Relaxed structures from a DFT study of W on Ga's site in InGaZnO4 (P2/m)

They can include metastable forms and reference structures, such as a clean host or a free molecule. Learned potentials proposed many of the starting structures, and made any amorphous part.

A periodic cell (Ga23In24O96WZn24, charge +2, net moment 1 μB), relaxed in HSE06:
168
Lattice="-6.6269 -7.6318 8.5523 -6.6422 7.5823 -8.6074 -3.3892 -9.5682 -8.6349" pbc="T T T"
O -9.979 -1.918 -14.94
Ga -8.363 -2.805 -14.707
O -13.346 -5.803 -12.83
O -6.73 -5.788 -12.798
O -8.362 -2.928 -12.791
O -10.009 -0.058 -12.795
O -9.979 -5.762 -12.692
O -11.65 -2.915 -12.689
O -8.318 2.804 -12.663
In -11.688 -4.833 -11.699
In -10.02 -1.956 -11.676
In -6.689 -1.953 -11.655
In -8.341 0.895 -11.66
In -8.4 -4.808 -11.586
O -11.699 -6.753 -10.709
O -6.718 -3.886 -10.675
O -8.366 -1.026 -10.67
O -8.368 -6.735 -10.561
O -10.037 -3.86 -10.551
Zn -11.682 -6.748 -8.722
Zn -5.039 -6.718 -8.67
Zn -6.685 -3.861 -8.673
Zn -8.334 -1 -8.688
Ga -6.723 -9.601 -8.596
Ga -8.374 -6.744 -8.604
Ga -10.028 -3.875 -8.607
Ga -5.019 -1.005 -8.597
Ga -6.661 1.859 -8.602
O -13.399 -7.751 -8.46
O -6.759 -7.715 -8.452
O -8.411 -4.854 -8.441
O -10.056 -1.989 -8.41
O -9.977 -7.67 -8.329
O -11.624 -4.81 -8.32
O -4.977 -4.777 -8.316
O -6.623 -1.918 -8.301
O -8.259 0.943 -8.289
O -6.683 3.749 -8.332
O -13.368 -9.61 -6.479
O -6.748 -9.594 -6.471
O -15.027 -6.774 -6.497
O -8.386 -6.755 -6.484
O -10.037 -3.897 -6.471
O -11.693 -1.034 -6.465
O -9.954 -9.554 -6.37
O -11.601 -6.706 -6.376
O -4.975 -6.668 -6.355
O -13.254 -3.854 -6.369
O -3.403 -3.876 -6.441
O -6.611 -3.825 -6.353
O -5.042 -1.041 -6.432
O -6.694 1.838 -6.414
O -8.365 4.709 -6.429
O -8.253 -0.962 -6.344
O -9.907 1.892 -6.35
Ga -8.342 -10.519 -6.158
Ga -9.99 -7.67 -6.177
Ga -11.642 -4.825 -6.199
O -4.893 4.795 -6.212
Zn -11.66 -10.478 -6.075
Zn -5.048 -10.505 -6.06
Zn -13.318 -7.662 -6.098
Zn -6.681 -7.662 -6.064
Ga -3.364 -7.619 -6.126
Zn -8.327 -4.816 -6.106
Ga -5.001 -4.792 -6.137
Zn -9.978 -1.951 -6.113
Ga -6.653 -1.95 -6.15
Ga -8.305 0.913 -6.145
Zn -3.34 -1.955 -6.024
Zn -5.065 0.846 -6.012
Zn -6.739 3.747 -6.018
O -11.653 -4.831 -4.252
O -8.35 -10.521 -4.219
O -9.996 -7.677 -4.234
O -5.005 -4.803 -4.194
O -13.291 -1.971 -4.224
O -6.654 -1.944 -4.204
O -8.307 0.923 -4.199
O -10.011 -13.376 -4.106
O -11.646 -10.534 -4.102
O -13.3 -7.676 -4.112
O -6.646 -7.646 -4.085
O -8.291 -4.803 -4.122
O -9.951 -1.927 -4.124
O -11.598 0.923 -4.085
O -3.314 -1.926 -4.039
O -4.943 0.944 -4.049
In -9.983 -3.862 -3.201
In -11.636 -12.425 -3.051
In -8.346 -12.429 -3.103
In -9.992 -9.568 -3.097
In -6.684 -9.561 -3.08
In -11.651 -6.727 -3.138
In -8.325 -6.713 -3.123
In -5.015 -6.696 -3.059
In -13.297 -3.881 -3.137
In -6.653 -3.856 -3.118
In -11.624 -1.001 -3.127
In -8.31 -0.983 -3.124
In -4.995 -0.999 -3.051
In -9.958 1.863 -3.065
In -6.643 1.872 -3.059
In -3.343 -3.843 -3.045
In -1.665 -0.989 -3.029
In -3.327 1.839 -2.944
O -11.705 -14.361 -2.123
O -6.711 -11.479 -2.095
O -8.357 -8.606 -2.088
O -10.004 -5.753 -2.143
O -3.37 -5.755 -2.053
O -11.63 -2.936 -2.142
O -5.038 -2.917 -2.058
O -6.676 -0.056 -2.072
O -8.356 -14.335 -1.991
O -9.986 -11.468 -1.98
O -11.644 -8.611 -1.983
O -5.021 -8.596 -1.952
O -13.274 -5.767 -1.978
O -8.333 -2.91 -2.015
O -9.959 -0.069 -1.955
O -6.69 -5.737 -1.947
O -1.654 -2.891 -1.917
O -3.326 -0.057 -1.911
Zn -9.975 -5.799 -0.222
Zn -11.656 -2.889 -0.222
Zn -6.688 -11.469 -0.112
Zn -8.33 -8.613 -0.106
Zn -3.342 -5.734 -0.071
Ga -8.307 -2.893 -0.148
Zn -4.993 -2.883 -0.078
Zn -6.638 -0.035 -0.087
Ga -8.364 -14.345 -0.046
Ga -10.001 -11.487 -0.03
Ga -5.031 -8.602 -0.014
Ga -6.686 -5.751 -0.016
Ga -1.682 -2.873 0.018
Ga -9.972 -0.059 -0.022
O -9.96 -15.272 0.246
O -8.396 -12.466 0.158
O -10.039 -9.602 0.163
O -11.661 -6.736 0.214
O -5.077 -6.716 0.19
O -6.751 -3.858 0.242
O -8.364 -1.061 0.231
O -1.713 -0.997 0.225
O -6.627 -9.529 0.285
O -8.305 -6.654 0.35
O -3.283 -3.794 0.319
O -11.562 -1.013 0.345
O -4.94 -0.952 0.32
O -9.908 -3.821 0.351
O -6.678 -5.766 2.165
O -8.248 -8.601 2.251
O -9.866 -5.706 2.346
O -8.402 -2.941 2.251
O -4.921 -2.835 2.271
Ga -6.63 -9.567 2.437
Zn -8.325 -12.423 2.508
Ga -8.203 -6.76 2.487
Zn -4.962 -6.69 2.537
W -10.002 -3.872 2.457
Ga -3.314 -3.811 2.473
Zn -6.58 -3.849 2.557
O -8.306 -6.702 4.404
In -6.626 -5.734 5.534
O -6.645 -7.663 6.518
Zn -6.629 -7.635 8.503

A periodic cell (Ga23In24O96WZn24, charge +3), relaxed in HSE06:
168
Lattice="-6.6269 -7.6318 8.5523 -6.6422 7.5823 -8.6074 -3.3892 -9.5682 -8.6349" pbc="T T T"
O -9.888 -1.98 -14.868
W -8.351 -2.918 -14.678
O -8.411 -2.953 -12.856
O -13.348 -5.786 -12.838
O -6.744 -5.769 -12.797
O -10.007 -0.106 -12.813
O -9.971 -5.771 -12.677
O -11.616 -2.902 -12.69
O -8.318 2.804 -12.669
In -11.683 -4.845 -11.695
In -8.336 0.899 -11.663
In -8.369 -4.916 -11.524
In -10.081 -1.939 -11.54
In -6.608 -1.911 -11.518
O -11.721 -6.779 -10.71
O -6.739 -3.868 -10.69
O -8.367 -1.047 -10.69
O -10.01 -3.876 -10.574
O -8.363 -6.805 -10.538
Ga -15.006 -6.783 -8.656
Zn -11.674 -6.752 -8.725
Zn -5.044 -6.72 -8.69
Zn -6.687 -3.867 -8.662
Zn -8.333 -1.006 -8.669
Ga -6.716 -9.591 -8.619
Ga -8.369 -6.756 -8.584
Ga -10.02 -3.891 -8.604
Ga -5.01 -0.996 -8.561
Ga -6.665 1.852 -8.598
Ga -8.311 4.709 -8.609
O -8.406 -4.868 -8.49
O -10.063 -1.997 -8.467
O -13.403 -7.81 -8.366
O -6.746 -7.716 -8.403
O -6.62 -1.921 -8.354
O -9.981 -7.67 -8.307
O -11.622 -4.819 -8.34
O -4.98 -4.79 -8.316
O -8.271 0.938 -8.308
O -6.679 3.755 -8.332
O -6.754 -9.588 -6.454
O -15.013 -6.754 -6.476
O -8.392 -6.729 -6.477
O -10.023 -3.899 -6.501
O -11.683 -1.047 -6.476
O -9.943 -9.543 -6.36
O -11.592 -6.685 -6.37
O -13.246 -3.855 -6.382
O -3.409 -3.873 -6.447
O -6.626 -3.811 -6.373
O -8.254 -0.976 -6.366
O -5.056 -1.027 -6.449
O -6.691 1.812 -6.435
O -8.35 4.684 -6.411
O -4.987 -6.642 -6.333
O -9.901 1.888 -6.342
Ga -8.341 -10.528 -6.164
O -13.448 -9.659 -6.222
Ga -9.983 -7.658 -6.155
Ga -11.63 -4.802 -6.179
Ga -8.302 0.901 -6.163
O -4.92 4.847 -6.225
Zn -11.55 -10.586 -6.051
Zn -13.296 -7.55 -6.05
Zn -6.696 -7.65 -6.064
Ga -3.373 -7.521 -6.112
Zn -8.325 -4.803 -6.05
Ga -5.015 -4.761 -6.128
Zn -9.973 -1.962 -6.116
Ga -6.649 -1.941 -6.132
Zn -5.154 -10.571 -6.034
Zn -3.345 -1.939 -6.045
Zn -4.992 0.895 -6.023
Zn -6.743 3.685 -5.997
O -13.306 -1.982 -4.26
O -8.35 -10.534 -4.224
O -9.995 -7.66 -4.219
O -11.639 -4.813 -4.235
O -5.018 -4.783 -4.192
O -6.65 -1.956 -4.196
O -8.299 0.907 -4.217
O -9.994 -13.371 -4.109
O -11.667 -10.508 -4.091
O -13.284 -7.692 -4.088
O -6.66 -7.641 -4.087
O -8.293 -4.783 -4.078
O -9.939 -1.954 -4.135
O -3.326 -1.928 -4.057
O -11.608 0.931 -4.138
O -4.968 0.918 -4.039
In -11.639 -1.01 -3.237
In -9.961 1.876 -3.159
In -11.665 -12.447 -3.103
In -8.354 -12.435 -3.084
In -9.979 -9.57 -3.1
In -6.7 -9.559 -3.097
In -11.627 -6.698 -3.093
In -8.329 -6.7 -3.074
In -5.033 -6.679 -3.083
In -13.3 -3.873 -3.139
In -9.972 -3.851 -3.12
In -3.346 -3.837 -3.058
In -8.297 -1.007 -3.145
In -1.676 -0.982 -3.086
In -6.649 1.841 -3.051
In -6.664 -3.84 -3.045
In -4.989 -0.994 -3.037
In -3.314 1.853 -3.04
O -11.691 -14.376 -2.124
O -6.702 -11.48 -2.105
O -8.354 -8.619 -2.095
O -3.372 -5.768 -2.078
O -10 -5.736 -2.08
O -11.652 -2.884 -2.142
O -9.985 -0.056 -2.058
O -6.697 -0.075 -2.052
O -8.35 -14.381 -1.976
O -10.006 -11.479 -1.993
O -11.599 -8.591 -1.964
O -13.29 -5.757 -1.985
O -6.668 -5.738 -1.95
O -5.016 -2.905 -2.05
O -5.063 -8.572 -1.939
O -8.348 -2.866 -1.934
O -1.652 -2.867 -1.926
O -3.297 -0.043 -1.917
Zn -11.626 -2.944 -0.23
Ga -9.949 -0.035 -0.228
Zn -6.687 -11.478 -0.117
Zn -8.336 -8.613 -0.112
Zn -9.979 -5.757 -0.101
Zn -3.342 -5.73 -0.093
Zn -4.992 -2.88 -0.069
Zn -6.642 -0.028 -0.075
Ga -10.011 -11.493 -0.046
Ga -5.041 -8.597 0.007
Ga -6.683 -5.743 -0.013
Ga -8.342 -2.887 -0.009
O -8.403 -12.49 0.145
O -10.037 -9.615 0.163
O -11.685 -6.742 0.171
O -5.064 -6.711 0.202
O -6.736 -3.853 0.193
O -9.957 -15.324 0.341
O -6.633 -9.539 0.288
O -8.278 -6.672 0.287
O -3.265 -3.79 0.314
O -8.432 -0.986 0.284
O -1.68 -0.984 0.283
O -4.93 -0.938 0.321
O -9.965 -3.788 0.382
O -11.518 -0.944 0.401
O -6.703 -5.76 2.139
O -8.261 -8.583 2.238
O -8.324 -2.909 2.178
O -9.898 -5.751 2.258
O -4.915 -2.838 2.253
Ga -6.651 -9.555 2.399
Ga -8.278 -6.717 2.434
Zn -8.325 -12.379 2.505
Zn -4.986 -6.679 2.479
Ga -9.845 -3.915 2.48
Zn -6.603 -3.844 2.54
Ga -3.319 -3.823 2.454
O -8.297 -6.701 4.383
In -6.632 -5.731 5.477
O -6.628 -7.668 6.463
Zn -6.664 -7.621 8.375

A periodic cell (Ga23In24O96WZn24, charge +2, net moment 1 μB), relaxed in HSE06:
168
Lattice="-6.6269 -7.6318 8.5523 -6.6422 7.5823 -8.6074 -3.3892 -9.5682 -8.6349" pbc="T T T"
O -9.932 -1.969 -14.896
O -13.348 -5.782 -12.84
O -6.724 -5.774 -12.795
O -8.422 -2.963 -12.787
O -10.005 -0.088 -12.804
O -9.999 -5.781 -12.673
O -11.643 -2.916 -12.682
O -8.317 2.802 -12.668
In -11.684 -4.844 -11.682
In -8.34 0.897 -11.653
In -8.369 -4.872 -11.596
In -10.046 -1.961 -11.605
In -6.65 -1.938 -11.567
O -11.73 -6.781 -10.703
O -6.725 -3.877 -10.67
O -8.366 -1.034 -10.671
O -10.019 -3.882 -10.557
O -8.364 -6.768 -10.55
Ga -15.006 -6.784 -8.658
Zn -11.676 -6.752 -8.72
Zn -5.043 -6.723 -8.686
Zn -6.687 -3.87 -8.664
Zn -8.335 -1.006 -8.671
Ga -6.718 -9.591 -8.622
Ga -8.37 -6.748 -8.601
Ga -10.022 -3.891 -8.607
Ga -5.018 -0.999 -8.57
Ga -6.668 1.857 -8.593
Ga -8.317 4.71 -8.606
O -13.4 -7.808 -8.382
O -6.753 -7.714 -8.41
O -8.407 -4.864 -8.447
O -10.06 -1.999 -8.433
O -6.69 3.755 -8.362
O -9.977 -7.667 -8.314
O -11.624 -4.819 -8.328
O -4.979 -4.793 -8.303
O -6.625 -1.925 -8.317
O -8.275 0.939 -8.3
O -6.742 -9.596 -6.459
O -15.021 -6.772 -6.481
O -8.39 -6.741 -6.467
O -10.03 -3.9 -6.485
O -11.69 -1.042 -6.468
O -9.936 -9.545 -6.364
O -11.59 -6.687 -6.368
O -13.252 -3.854 -6.377
O -3.407 -3.872 -6.441
O -6.618 -3.819 -6.358
O -8.253 -0.968 -6.352
O -5.05 -1.018 -6.446
O -6.689 1.832 -6.443
O -8.346 4.692 -6.426
O -4.978 -6.663 -6.334
O -9.904 1.894 -6.34
W -14.911 -10.519 -6.169
Ga -8.33 -10.527 -6.158
O -13.383 -9.622 -6.198
Ga -9.981 -7.662 -6.151
Ga -11.633 -4.802 -6.171
Ga -8.297 0.913 -6.164
O -4.932 4.798 -6.244
Zn -6.692 -7.659 -6.063
Ga -3.372 -7.584 -6.118
Zn -8.326 -4.808 -6.062
Ga -5.009 -4.779 -6.13
Zn -9.975 -1.959 -6.12
Ga -6.646 -1.942 -6.146
Zn -11.544 -10.59 -6.048
Zn -5.1 -10.55 -6.039
Zn -13.298 -7.55 -6.045
Zn -3.345 -1.937 -6.043
Zn -4.995 0.906 -6.027
Zn -6.704 3.725 -6.004
O -13.311 -1.98 -4.253
O -8.353 -10.531 -4.219
O -10.001 -7.669 -4.214
O -11.645 -4.819 -4.228
O -5.015 -4.793 -4.192
O -6.645 -1.955 -4.204
O -8.296 0.914 -4.22
O -9.996 -13.374 -4.109
O -11.654 -10.52 -4.086
O -13.288 -7.682 -4.082
O -6.659 -7.647 -4.082
O -8.296 -4.788 -4.082
O -9.944 -1.955 -4.135
O -3.324 -1.924 -4.058
O -11.612 0.929 -4.136
O -4.97 0.927 -4.043
In -11.642 -1.012 -3.225
In -8.294 -1.005 -3.16
In -9.96 1.879 -3.165
In -11.667 -12.452 -3.096
In -8.355 -12.435 -3.089
In -9.988 -9.575 -3.087
In -6.694 -9.564 -3.086
In -11.636 -6.71 -3.083
In -8.33 -6.705 -3.08
In -5.024 -6.691 -3.078
In -13.301 -3.874 -3.127
In -9.975 -3.854 -3.116
In -6.663 -3.844 -3.058
In -3.347 -3.836 -3.062
In -1.679 -0.976 -3.071
In -4.99 -0.988 -3.046
In -6.648 1.855 -3.046
In -3.32 1.869 -3.041
O -11.69 -14.379 -2.12
O -6.712 -11.485 -2.093
O -8.356 -8.622 -2.09
O -3.375 -5.759 -2.069
O -10.002 -5.748 -2.086
O -11.652 -2.888 -2.134
O -5.019 -2.902 -2.057
O -9.975 -0.052 -2.074
O -6.696 -0.068 -2.06
O -8.345 -14.374 -1.982
O -10.002 -11.487 -1.984
O -11.627 -8.612 -1.967
O -13.295 -5.759 -1.981
O -6.667 -5.742 -1.953
O -5.037 -8.589 -1.946
O -8.338 -2.866 -1.949
O -1.664 -2.869 -1.931
O -3.309 -0.032 -1.924
Zn -11.624 -2.934 -0.201
Ga -9.942 -0.033 -0.243
Zn -6.688 -11.479 -0.108
Zn -8.336 -8.613 -0.106
Zn -9.98 -5.757 -0.103
Zn -3.345 -5.729 -0.087
Zn -4.995 -2.878 -0.075
Zn -6.64 -0.027 -0.08
Ga -10.01 -11.497 -0.039
Ga -5.034 -8.603 -0.005
Ga -6.684 -5.744 -0.014
Ga -8.34 -2.887 -0.019
O -8.402 -12.49 0.156
O -10.042 -9.617 0.16
O -11.689 -6.746 0.161
O -5.066 -6.716 0.199
O -6.732 -3.854 0.188
O -1.694 -0.985 0.247
O -9.958 -15.304 0.306
O -6.63 -9.538 0.287
O -8.279 -6.673 0.285
O -9.949 -3.799 0.342
O -3.274 -3.789 0.313
O -8.423 -0.985 0.261
O -4.932 -0.939 0.315
O -11.508 -0.94 0.355
O -6.705 -5.757 2.136
O -8.262 -8.576 2.234
O -8.339 -2.908 2.163
O -9.905 -5.736 2.25
O -4.919 -2.836 2.257
Ga -6.653 -9.552 2.406
Ga -8.286 -6.705 2.437
Zn -8.33 -12.399 2.507
Zn -4.99 -6.676 2.483
Ga -9.893 -3.886 2.468
Zn -6.618 -3.838 2.54
Ga -3.312 -3.811 2.454
O -8.299 -6.7 4.384
In -6.633 -5.733 5.49
O -6.63 -7.668 6.476
Zn -6.653 -7.624 8.41
